Relaxed structures from a DFT study of interstitial C at the coincidence interface of C54 TiSi2(001) with Ti-terminated TiN(111)

They can include metastable forms and reference structures, such as a clean host or a free molecule. Learned potentials proposed many of the starting structures, and made any amorphous part.

A periodic cell (CN57Si84Ti118), relaxed in r2SCAN with the first 59 atoms held:
260
Lattice="11.873 4.1324 0 2.3153 12.3972 0 -0.4881 -0.3071 22.7451" pbc="T T T"
N 1.489 0.721 18.71
N 5.993 2.881 18.668
N 3.136 3.07 18.7
N 7.623 5.269 18.695
N 4.684 5.479 18.718
N 9.222 7.666 18.739
N 3.45 8.088 18.72
N 10.833 10.036 18.676
N 7.937 10.29 18.726
N 2.166 10.709 18.737
N 12.441 12.46 18.709
N 9.554 12.662 18.678
N 6.671 12.865 18.701
N 11.152 15.067 18.676
N 10.489 5.062 18.759
N 1.853 5.725 18.753
N 12.097 7.457 18.769
N 6.315 7.886 18.763
N 5.061 10.464 18.775
Ti 6.109 4.567 19.762
Ti 10.93 11.698 19.77
Ti 0.026 -0.016 19.913
Ti 4.564 2.109 19.883
Ti 1.655 2.391 19.912
Ti 8.968 4.285 19.94
Ti 7.717 6.919 19.888
Ti 4.81 7.104 19.927
Ti 12.232 9.164 19.925
Ti 9.324 9.356 19.869
Ti 3.497 9.743 19.923
Ti 8.077 11.992 19.931
Ti 5.141 12.143 19.874
Ti 12.467 14.15 19.894
Ti 9.672 14.332 19.906
Ti 3.227 4.673 19.955
Ti 10.572 6.721 20.025
Ti 1.941 7.447 19.95
Ti 6.492 9.552 20.028
Si 1.203 1.204 22.134
Si 3.486 2.709 22.093
Si 8.522 5.519 22.101
Si 6.182 6.657 22.086
Si 1.659 9.376 22.079
Si 10.833 9.557 22.088
Si 8.543 10.79 22.101
Si 3.856 11.013 22.117
Si 8.488 13.602 22.071
Si 10.798 15.091 22.109
Si 3.765 5.577 22.229
Si 1.316 6.602 22.236
Ti 6.071 3.892 22.257
Ti 1.279 3.96 22.319
Ti 10.782 3.991 22.339
Ti 3.899 8.213 22.34
Ti 8.494 8.15 22.325
Ti 6.212 12.269 22.303
Ti 10.915 12.4 22.256
Si 10.831 6.714 22.496
Si 6.184 9.599 22.482
Ti 5.414 2.236 1.523
Ti 12.55 14.63 1.53
Si 3.07 3.646 1.627
Si 7.852 3.632 1.589
Si 5.358 4.979 1.601
Ti 7.795 6.358 1.614
Si 3.026 9.083 1.636
Ti 10.174 10.496 1.598
Si 3.058 11.874 1.622
Si 7.839 11.85 1.643
Si 12.599 11.894 1.597
Si 5.342 13.249 1.596
Si 10.107 13.239 1.579
Ti 0.701 2.204 1.717
Si 10.123 5.003 1.688
Ti 3.04 6.363 1.68
Si 5.472 7.744 1.699
Si 10.162 7.75 1.719
Si 7.798 9.091 1.707
Si 12.496 9.1 1.681
Ti 5.386 10.519 1.699
Si 5.483 3.604 3.734
Si 10.213 11.908 3.734
Si 7.723 13.247 3.728
Si 12.485 13.253 3.739
Ti 10.142 14.627 3.748
Si 0.657 0.8 3.821
Ti 3.064 2.228 3.755
Si 0.719 3.621 3.795
Si 10.243 3.605 3.767
Si 7.772 4.942 3.776
Si 3.027 4.965 3.784
Ti 5.434 6.329 3.788
Ti 10.191 6.343 3.825
Si 3.078 7.75 3.788
Si 7.838 7.722 3.798
Si 5.392 9.094 3.795
Si 10.155 9.122 3.776
Ti 3.031 10.492 3.778
Ti 7.795 10.5 3.781
Ti 12.549 10.516 3.768
Si 5.438 11.918 3.791
Si 4.312 1.569 5.879
Si 1.836 2.855 5.896
Si 6.595 2.901 5.913
Ti 4.244 4.272 5.903
Ti 9.011 4.271 5.931
Si 6.664 5.641 5.936
Si 1.88 5.67 5.887
Si 4.197 7.014 5.889
Si 8.942 6.981 5.927
Ti 1.844 8.441 5.894
Ti 6.599 8.381 5.904
Ti 11.348 8.398 5.889
Si 4.248 9.808 5.897
Si 8.993 9.768 5.867
Si 6.562 11.145 5.886
Si 11.316 11.178 5.878
Ti 4.222 12.538 5.946
Ti 8.967 12.555 5.856
Si 11.386 13.963 5.902
Si 13.668 15.298 5.95
Si 11.428 5.644 5.958
Si 8.992 11.117 7.928
Ti 1.889 4.252 7.991
Si 4.242 5.676 8.046
Si 1.791 7.021 7.985
Si 11.318 7.041 8.034
Ti 4.211 8.401 7.989
Ti 8.998 8.388 8.013
Si 6.672 9.782 7.98
Si 11.359 9.813 7.977
Ti 6.581 12.556 7.975
Si 9.042 13.923 7.987
Si 1.94 1.52 8.098
Si 4.224 2.908 8.079
Ti 6.606 4.275 8.146
Si 9.056 5.662 8.099
Si 6.543 6.992 8.062
Si 1.922 9.799 8.082
Si 4.22 11.111 8.076
Ti 11.364 12.551 8.059
Si 11.305 15.279 8.098
Ti 11.428 4.268 8.169
Si 7.918 11.952 9.899
Si 12.493 9.033 9.96
Ti 0.595 2.214 10.133
Ti 5.576 2.177 10.104
Ti 2.902 6.286 10.093
Ti 5.605 10.53 10.122
Ti 10.081 10.456 10.117
Ti 7.736 6.181 10.168
Si 5.404 7.849 10.16
Si 7.768 8.793 10.168
Si 3.018 8.916 10.216
Ti 12.597 14.707 10.182
Si 2.932 3.497 10.325
Si 7.856 3.519 10.327
Si 10.178 7.835 10.284
Si 3.333 11.744 10.347
Si 12.476 11.897 10.329
Si 10.18 13.114 10.323
Si 5.563 13.301 10.303
Si 10.174 5.019 10.357
Si 5.133 5.096 10.356
C 7.889 10.427 11.039
Ti 12.166 9.133 12.409
Ti -0.088 0.027 12.54
Ti 4.449 2.152 12.535
Ti 8.986 4.33 12.524
Ti 6.195 4.514 12.546
Ti 3.291 4.792 12.512
Ti 10.581 6.681 12.502
Ti 4.842 7.104 12.495
Ti 1.981 7.437 12.503
Ti 9.294 9.349 12.532
Ti 6.463 9.539 12.531
Ti 3.566 9.863 12.485
Ti 8.086 11.95 12.486
Ti 5.111 12.154 12.549
Ti 9.695 14.37 12.501
Ti 1.646 2.395 12.565
Ti 10.963 11.762 12.561
Ti 7.726 6.974 12.65
Ti 12.554 14.106 12.689
N 2.982 1.423 13.734
N 0.111 1.671 13.729
N 4.623 3.83 13.703
N 1.724 4.075 13.659
N 9.104 6.009 13.747
N 6.22 6.212 13.722
N 3.341 6.449 13.712
N 10.718 8.387 13.69
N 4.935 8.82 13.681
N 2.106 9.058 13.724
N 12.349 10.785 13.679
N 9.444 11.009 13.714
N 6.558 11.225 13.7
N 3.646 11.464 13.748
N 8.172 13.631 13.706
N 7.512 3.6 13.761
N 7.83 8.639 13.754
N 11.041 13.402 13.753
N 12.67 15.791 13.767
Ti 5.978 2.885 14.925
Ti 3.101 3.104 14.94
Ti 4.731 5.498 14.937
Ti 1.84 5.709 14.906
Ti 12.098 7.467 14.922
Ti 3.453 8.116 14.935
Ti 10.846 10.06 14.91
Ti 5.056 10.487 14.94
Ti 9.562 12.681 14.933
Ti 6.668 12.891 14.936
Ti 1.484 0.717 14.952
Ti 10.475 5.068 14.962
Ti 7.602 5.284 14.958
Ti 9.222 7.688 14.961
Ti 6.324 7.892 14.959
Ti 7.934 10.284 14.955
Ti 2.199 10.715 14.971
Ti 12.457 12.445 14.954
Ti 11.173 15.062 14.974
N -0.013 -0.005 16.241
N 4.481 2.154 16.205
N 1.601 2.386 16.224
N 8.991 4.345 16.23
N 6.096 4.555 16.209
N 3.213 4.773 16.207
N 10.608 6.73 16.227
N 7.722 6.95 16.231
N 4.83 7.163 16.223
N 1.96 7.376 16.215
N 12.218 9.121 16.204
N 9.332 9.334 16.218
N 6.443 9.548 16.234
N 3.573 9.766 16.234
N 10.942 11.72 16.202
N 8.05 11.945 16.212
N 5.18 12.156 16.218
N 12.567 14.122 16.232
N 9.67 14.332 16.212
Ti 2.982 1.43 17.49
Ti 0.113 1.664 17.526
Ti 7.489 3.611 17.466
Ti 4.59 3.828 17.47
Ti 1.722 4.049 17.511
Ti 9.104 6.001 17.519
Ti 6.207 6.223 17.486
Ti 3.338 6.426 17.503
Ti 10.725 8.389 17.504
Ti 7.817 8.602 17.525
Ti 4.952 8.83 17.53
Ti 2.059 9.043 17.501
Ti 12.335 10.78 17.473
Ti 9.44 10.984 17.465
Ti 6.56 11.206 17.515
Ti 3.683 11.437 17.498
Ti 11.061 13.394 17.476
Ti 8.184 13.604 17.477
Ti 12.685 15.793 17.523

A periodic cell (CN57Si84Ti118), relaxed in r2SCAN with the first 59 atoms held:
260
Lattice="11.873 4.1324 0 2.3153 12.3972 0 -0.4881 -0.3071 22.7451" pbc="T T T"
N 1.489 0.721 18.71
N 5.993 2.881 18.668
N 3.136 3.07 18.7
N 7.623 5.269 18.695
N 4.684 5.479 18.718
N 9.222 7.666 18.739
N 3.45 8.088 18.72
N 10.833 10.036 18.676
N 7.937 10.29 18.726
N 2.166 10.709 18.737
N 12.441 12.46 18.709
N 9.554 12.662 18.678
N 6.671 12.865 18.701
N 11.152 15.067 18.676
N 10.489 5.062 18.759
N 1.853 5.725 18.753
N 12.097 7.457 18.769
N 6.315 7.886 18.763
N 5.061 10.464 18.775
Ti 6.109 4.567 19.762
Ti 10.93 11.698 19.77
Ti 0.026 -0.016 19.913
Ti 4.564 2.109 19.883
Ti 1.655 2.391 19.912
Ti 8.968 4.285 19.94
Ti 7.717 6.919 19.888
Ti 4.81 7.104 19.927
Ti 12.232 9.164 19.925
Ti 9.324 9.356 19.869
Ti 3.497 9.743 19.923
Ti 8.077 11.992 19.931
Ti 5.141 12.143 19.874
Ti 12.467 14.15 19.894
Ti 9.672 14.332 19.906
Ti 3.227 4.673 19.955
Ti 10.572 6.721 20.025
Ti 1.941 7.447 19.95
Ti 6.492 9.552 20.028
Si 1.203 1.204 22.134
Si 3.486 2.709 22.093
Si 8.522 5.519 22.101
Si 6.182 6.657 22.086
Si 1.659 9.376 22.079
Si 10.833 9.557 22.088
Si 8.543 10.79 22.101
Si 3.856 11.013 22.117
Si 8.488 13.602 22.071
Si 10.798 15.091 22.109
Si 3.765 5.577 22.229
Si 1.316 6.602 22.236
Ti 6.071 3.892 22.257
Ti 1.279 3.96 22.319
Ti 10.782 3.991 22.339
Ti 3.899 8.213 22.34
Ti 8.494 8.15 22.325
Ti 6.212 12.269 22.303
Ti 10.915 12.4 22.256
Si 10.831 6.714 22.496
Si 6.184 9.599 22.482
Ti 5.397 2.212 1.521
Ti 12.532 14.608 1.533
Si 3.052 3.624 1.626
Si 7.832 3.607 1.589
Si 5.34 4.957 1.594
Ti 7.777 6.335 1.608
Si 3.01 9.061 1.632
Ti 10.156 10.472 1.599
Si 7.821 11.824 1.648
Si 3.041 11.853 1.623
Si 12.581 11.872 1.6
Si 5.326 13.227 1.591
Si 10.089 13.212 1.576
Ti 0.682 2.18 1.717
Si 10.106 4.98 1.686
Ti 3.021 6.342 1.676
Si 5.457 7.72 1.691
Si 10.145 7.727 1.722
Si 7.782 9.07 1.706
Si 12.477 9.078 1.677
Ti 5.366 10.499 1.693
Ti 3.029 2.2 3.748
Si 5.453 3.571 3.725
Si 10.179 11.879 3.739
Si 7.692 13.217 3.725
Si 12.449 13.223 3.744
Ti 10.111 14.593 3.743
Si 0.618 0.774 3.818
Si 0.681 3.596 3.793
Si 10.207 3.578 3.771
Si 2.988 4.94 3.776
Si 7.748 4.911 3.761
Ti 5.399 6.303 3.775
Ti 10.156 6.317 3.827
Si 3.035 7.725 3.784
Si 7.807 7.689 3.788
Si 5.351 9.07 3.774
Si 10.112 9.096 3.786
Ti 2.991 10.467 3.774
Ti 7.76 10.469 3.792
Ti 12.511 10.489 3.769
Si 5.403 11.89 3.792
Si 4.26 1.515 5.869
Si 1.789 2.808 5.884
Si 6.55 2.835 5.897
Ti 4.198 4.218 5.879
Ti 8.957 4.227 5.931
Si 1.83 5.624 5.886
Si 6.611 5.576 5.898
Si 4.158 6.971 5.865
Si 8.899 6.95 5.935
Ti 1.802 8.4 5.902
Ti 6.556 8.354 5.863
Ti 11.304 8.358 5.891
Si 8.964 9.746 5.898
Si 4.212 9.776 5.878
Si 6.508 11.104 5.89
Si 11.264 11.137 5.886
Ti 4.17 12.494 5.941
Ti 8.915 12.502 5.861
Si 11.34 13.916 5.914
Si 11.378 5.606 5.965
Si 13.612 15.253 5.955
Si 6.565 6.946 7.938
Ti 4.124 8.365 7.945
Si 4.156 2.834 8.043
Ti 1.827 4.196 7.981
Si 4.157 5.599 7.998
Si 1.717 6.97 7.997
Si 11.247 7.004 8.042
Si 6.582 9.724 7.996
Si 11.283 9.76 7.978
Si 8.89 11.101 7.991
Ti 6.524 12.514 7.971
Si 8.966 13.859 7.995
Si 1.882 1.47 8.095
Ti 6.543 4.207 8.102
Si 8.992 5.611 8.104
Ti 8.917 8.351 8.062
Si 1.845 9.752 8.108
Si 4.149 11.062 8.076
Ti 11.277 12.494 8.09
Si 11.228 15.232 8.104
Ti 11.365 4.226 8.172
Si 5.219 7.408 9.854
Si 12.423 8.969 9.949
Si 7.67 11.768 9.992
Ti 0.54 2.149 10.137
Ti 5.505 2.144 10.089
Ti 2.857 6.196 10.081
Ti 7.603 6.243 10.136
Ti 5.394 10.247 10.144
Ti 10.11 10.415 10.128
Ti 12.484 14.645 10.19
Si 2.869 3.454 10.337
Si 7.767 3.539 10.323
Si 5.093 4.92 10.302
Si 10.016 7.758 10.313
Si 3.01 8.83 10.261
Si 7.844 9.066 10.291
Si 3.282 11.722 10.35
Si 12.459 11.83 10.323
Si 5.506 13.251 10.277
Si 10.114 4.982 10.354
Si 10.015 13.033 10.352
C 6.463 8.048 11.105
Ti 4.891 7.175 12.423
Ti 12.208 9.155 12.405
Ti 8.128 11.976 12.439
Ti 4.447 2.161 12.53
Ti 8.967 4.335 12.526
Ti 6.187 4.531 12.549
Ti 3.3 4.803 12.514
Ti 10.585 6.671 12.503
Ti 2.008 7.443 12.5
Ti 3.546 9.878 12.51
Ti 10.962 11.763 12.536
Ti 5.139 12.138 12.528
Ti 9.699 14.381 12.487
Ti -0.087 0.032 12.551
Ti 1.642 2.398 12.565
Ti 7.721 7.019 12.645
Ti 9.376 9.332 12.604
Ti 6.465 9.561 12.624
Ti 12.568 14.122 12.699
N 2.985 1.421 13.719
N 0.118 1.674 13.738
N 4.627 3.835 13.699
N 1.737 4.078 13.661
N 9.114 6.008 13.748
N 6.224 6.238 13.717
N 3.362 6.465 13.7
N 10.748 8.38 13.701
N 4.952 8.842 13.708
N 2.11 9.06 13.736
N 12.362 10.8 13.68
N 9.461 11.016 13.714
N 6.587 11.261 13.7
N 11.051 13.408 13.746
N 8.18 13.622 13.69
N 7.504 3.605 13.758
N 7.846 8.643 13.781
N 3.657 11.479 13.753
N 12.667 15.802 13.768
Ti 5.98 2.89 14.918
Ti 3.111 3.108 14.939
Ti 4.732 5.505 14.926
Ti 1.851 5.712 14.902
Ti 12.105 7.472 14.928
Ti 3.459 8.121 14.941
Ti 10.86 10.069 14.916
Ti 9.569 12.678 14.92
Ti 6.674 12.883 14.923
Ti 1.494 0.724 14.952
Ti 10.479 5.068 14.963
Ti 7.61 5.285 14.953
Ti 9.233 7.692 14.977
Ti 6.338 7.896 14.985
Ti 7.951 10.298 14.96
Ti 5.066 10.515 14.951
Ti 2.202 10.721 14.979
Ti 12.467 12.451 14.952
Ti 11.172 15.074 14.974
N -0.007 -0.002 16.244
N 4.486 2.16 16.203
N 1.608 2.389 16.226
N 8.992 4.348 16.231
N 6.098 4.557 16.203
N 3.22 4.777 16.203
N 10.616 6.731 16.233
N 7.727 6.952 16.239
N 4.833 7.165 16.225
N 1.966 7.38 16.213
N 12.228 9.124 16.209
N 9.342 9.336 16.224
N 6.45 9.557 16.24
N 3.577 9.77 16.237
N 10.947 11.726 16.204
N 8.058 11.953 16.213
N 5.186 12.166 16.225
N 12.569 14.126 16.232
N 9.672 14.334 16.208
Ti 2.985 1.432 17.489
Ti 0.117 1.663 17.528
Ti 7.489 3.612 17.465
Ti 4.592 3.831 17.469
Ti 1.727 4.051 17.51
Ti 9.105 6.002 17.518
Ti 6.208 6.223 17.486
Ti 3.341 6.428 17.5
Ti 10.73 8.389 17.508
Ti 7.82 8.606 17.532
Ti 4.953 8.833 17.534
Ti 2.06 9.045 17.504
Ti 12.338 10.781 17.472
Ti 9.443 10.986 17.464
Ti 6.563 11.209 17.517
Ti 3.685 11.439 17.498
Ti 11.063 13.396 17.476
Ti 8.186 13.608 17.473
Ti 12.685 15.795 17.523

A periodic cell (CN57Si84Ti118), relaxed in r2SCAN with the first 59 atoms held:
260
Lattice="11.873 4.1324 0 2.3153 12.3972 0 -0.4881 -0.3071 22.7451" pbc="T T T"
N 1.489 0.721 18.71
N 5.993 2.881 18.668
N 3.136 3.07 18.7
N 7.623 5.269 18.695
N 4.684 5.479 18.718
N 9.222 7.666 18.739
N 3.45 8.088 18.72
N 10.833 10.036 18.676
N 7.937 10.29 18.726
N 2.166 10.709 18.737
N 12.441 12.46 18.709
N 9.554 12.662 18.678
N 6.671 12.865 18.701
N 11.152 15.067 18.676
N 10.489 5.062 18.759
N 1.853 5.725 18.753
N 12.097 7.457 18.769
N 6.315 7.886 18.763
N 5.061 10.464 18.775
Ti 6.109 4.567 19.762
Ti 10.93 11.698 19.77
Ti 0.026 -0.016 19.913
Ti 4.564 2.109 19.883
Ti 1.655 2.391 19.912
Ti 8.968 4.285 19.94
Ti 7.717 6.919 19.888
Ti 4.81 7.104 19.927
Ti 12.232 9.164 19.925
Ti 9.324 9.356 19.869
Ti 3.497 9.743 19.923
Ti 8.077 11.992 19.931
Ti 5.141 12.143 19.874
Ti 12.467 14.15 19.894
Ti 9.672 14.332 19.906
Ti 3.227 4.673 19.955
Ti 10.572 6.721 20.025
Ti 1.941 7.447 19.95
Ti 6.492 9.552 20.028
Si 1.203 1.204 22.134
Si 3.486 2.709 22.093
Si 8.522 5.519 22.101
Si 6.182 6.657 22.086
Si 1.659 9.376 22.079
Si 10.833 9.557 22.088
Si 8.543 10.79 22.101
Si 3.856 11.013 22.117
Si 8.488 13.602 22.071
Si 10.798 15.091 22.109
Si 3.765 5.577 22.229
Si 1.316 6.602 22.236
Ti 6.071 3.892 22.257
Ti 1.279 3.96 22.319
Ti 10.782 3.991 22.339
Ti 3.899 8.213 22.34
Ti 8.494 8.15 22.325
Ti 6.212 12.269 22.303
Ti 10.915 12.4 22.256
Si 10.831 6.714 22.496
Si 6.184 9.599 22.482
Ti 5.421 2.27 1.523
Ti 12.556 14.665 1.529
Si 3.079 3.681 1.627
Si 7.859 3.672 1.589
Si 5.366 5.013 1.603
Ti 7.802 6.395 1.617
Si 3.035 9.118 1.634
Ti 10.181 10.529 1.597
Si 3.064 11.907 1.623
Si 7.842 11.882 1.649
Si 12.607 11.927 1.591
Si 5.35 13.281 1.592
Si 10.114 13.276 1.572
Ti 0.709 2.238 1.716
Si 10.128 5.041 1.685
Ti 3.047 6.396 1.679
Si 5.479 7.78 1.704
Si 10.172 7.786 1.722
Si 7.806 9.127 1.713
Si 12.498 9.131 1.674
Ti 5.393 10.553 1.698
Si 5.472 3.651 3.739
Si 10.196 11.954 3.723
Si 7.715 13.295 3.724
Si 12.476 13.299 3.728
Ti 10.128 14.674 3.739
Si 0.645 0.845 3.816
Ti 3.052 2.269 3.752
Si 0.711 3.667 3.792
Si 10.229 3.652 3.765
Si 3.023 5.004 3.783
Si 7.756 4.989 3.781
Ti 5.425 6.374 3.792
Ti 10.176 6.39 3.831
Si 3.076 7.793 3.784
Si 7.828 7.768 3.809
Si 5.389 9.139 3.801
Si 10.139 9.168 3.783
Ti 3.023 10.536 3.778
Ti 7.79 10.543 3.795
Ti 12.544 10.558 3.751
Si 5.434 11.957 3.792
Si 11.323 11.261 5.839
Si 4.311 1.639 5.869
Si 1.837 2.924 5.899
Si 6.592 2.976 5.912
Ti 9.005 4.349 5.932
Ti 4.24 4.351 5.916
Si 1.877 5.745 5.874
Si 6.662 5.717 5.948
Si 4.2 7.09 5.896
Ti 1.845 8.516 5.881
Ti 6.6 8.455 5.922
Ti 11.35 8.471 5.886
Si 8.999 9.845 5.899
Si 4.251 9.882 5.898
Si 6.56 11.219 5.894
Ti 4.218 12.614 5.934
Ti 8.968 12.631 5.85
Si 11.377 14.041 5.877
Si 13.666 15.371 5.943
Si 11.425 5.716 5.955
Si 8.935 7.06 5.95
Si 11.322 9.923 7.923
Ti 1.876 4.337 7.979
Si 1.773 7.12 7.958
Si 11.281 7.1 8.017
Ti 4.245 8.491 7.998
Si 6.657 9.884 8.01
Si 8.961 11.226 7.959
Ti 6.564 12.644 7.974
Ti 11.32 12.64 7.993
Si 9.009 13.987 7.994
Si 1.917 1.592 8.106
Si 4.203 2.976 8.069
Si 9.024 5.731 8.109
Si 4.224 5.776 8.068
Si 6.531 7.075 8.086
Ti 8.952 8.477 8.077
Si 1.917 9.884 8.069
Si 4.197 11.209 8.061
Si 11.274 15.346 8.09
Ti 11.403 4.346 8.155
Ti 6.578 4.353 8.161
Si 12.373 9.056 9.886
Si 7.811 11.958 9.942
Ti 0.557 2.346 10.133
Ti 5.549 2.294 10.098
Ti 2.775 6.322 10.102
Ti 5.496 10.589 10.117
Ti 10.242 10.553 10.108
Ti 7.737 6.3 10.182
Si 5.509 7.958 10.208
Si 3.081 8.971 10.205
Si 12.528 12.235 10.177
Ti 12.596 14.834 10.173
Si 2.937 3.535 10.321
Si 7.858 3.596 10.321
Si 10.091 7.9 10.326
Si 7.842 9.197 10.342
Si 3.308 11.889 10.341
Si 10.075 13.145 10.304
Si 5.58 13.346 10.309
Si 10.18 5.096 10.363
Si 5.082 5.196 10.363
C 12.422 10.578 10.998
Ti 8.106 11.921 12.41
Ti 4.456 2.133 12.528
Ti 8.999 4.325 12.523
Ti 6.197 4.507 12.524
Ti 3.312 4.773 12.536
Ti 10.582 6.676 12.51
Ti 4.843 7.078 12.48
Ti 1.947 7.373 12.53
Ti 12.198 9.101 12.479
Ti 6.431 9.492 12.51
Ti 3.569 9.843 12.502
Ti 11.004 11.694 12.52
Ti 5.143 12.135 12.525
Ti 9.704 14.367 12.495
Ti -0.087 0.024 12.556
Ti 1.653 2.377 12.564
Ti 9.332 9.3 12.58
Ti 7.731 6.954 12.675
Ti 12.562 14.073 12.66
N 2.99 1.404 13.731
N 0.12 1.66 13.735
N 7.514 3.59 13.749
N 4.635 3.809 13.698
N 1.745 4.047 13.692
N 6.222 6.196 13.724
N 3.337 6.434 13.725
N 10.72 8.364 13.727
N 4.937 8.796 13.686
N 2.108 9.039 13.716
N 9.462 10.991 13.694
N 6.572 11.201 13.665
N 3.658 11.455 13.733
N 11.047 13.378 13.726
N 8.184 13.588 13.673
N 9.111 5.991 13.758
N 7.829 8.621 13.756
N 12.348 10.757 13.773
N 12.673 15.769 13.759
Ti 5.985 2.867 14.914
Ti 3.115 3.084 14.945
Ti 4.738 5.484 14.935
Ti 1.856 5.682 14.941
Ti 12.104 7.444 14.939
Ti 3.452 8.098 14.937
Ti 10.833 10.044 14.935
Ti 7.936 10.269 14.929
Ti 5.07 10.478 14.924
Ti 9.57 12.656 14.905
Ti 6.682 12.863 14.91
Ti 1.492 0.695 14.95
Ti 10.481 5.054 14.965
Ti 7.604 5.262 14.96
Ti 9.217 7.671 14.98
Ti 6.327 7.882 14.966
Ti 2.199 10.703 14.964
Ti 12.461 12.452 14.959
Ti 11.179 15.052 14.961
N -0.007 -0.015 16.239
N 4.49 2.137 16.199
N 1.607 2.374 16.225
N 8.992 4.334 16.229
N 6.1 4.54 16.206
N 3.222 4.759 16.217
N 10.611 6.719 16.235
N 7.72 6.938 16.238
N 4.831 7.154 16.224
N 1.964 7.37 16.221
N 12.22 9.108 16.221
N 9.328 9.326 16.225
N 6.445 9.543 16.23
N 3.577 9.76 16.229
N 10.941 11.715 16.204
N 8.057 11.935 16.201
N 5.188 12.146 16.214
N 12.569 14.116 16.23
N 9.675 14.319 16.2
Ti 2.986 1.425 17.488
Ti 0.115 1.657 17.529
Ti 7.491 3.604 17.465
Ti 4.593 3.822 17.469
Ti 1.725 4.043 17.52
Ti 9.105 5.995 17.522
Ti 6.208 6.218 17.487
Ti 3.341 6.423 17.507
Ti 10.726 8.383 17.512
Ti 7.819 8.601 17.526
Ti 4.953 8.828 17.531
Ti 2.06 9.041 17.503
Ti 12.336 10.778 17.476
Ti 9.437 10.982 17.464
Ti 6.561 11.203 17.509
Ti 3.685 11.433 17.498
Ti 11.061 13.391 17.473
Ti 8.185 13.601 17.471
Ti 12.685 15.786 17.516
